Relaxed crystal structures

MnVTe3 (P21/m), relaxed in r2SCAN:
{"group": "P2_1/m", "cell": {"a": 6.768, "b": 3.965, "c": 9.862, "beta": 102.04}, "sites": [["Mn", "2e", 0.1299, 0.25, 0.1624], ["V", "2e", 0.2956, 0.25, 0.5035], ["Te", "2e", 0.5346, 0.25, 0.3183], ["Te", "2e", 0.7542, 0.25, 0.9975], ["Te", "2e", 0.9631, 0.25, 0.6461]]}

MnVTe3 (P-31c), relaxed in r2SCAN:
{"group": "P-31c", "cell": {"a": 6.913, "c": 12.646}, "sites": [["Mn", "2b", 0, 0, 0], ["Mn", "2c", "1/3", "2/3", 0.25], ["V", "4f", "1/3", "2/3", 0.9943], ["Te", "12i", 0.3322, -0.0016, 0.3776]]}
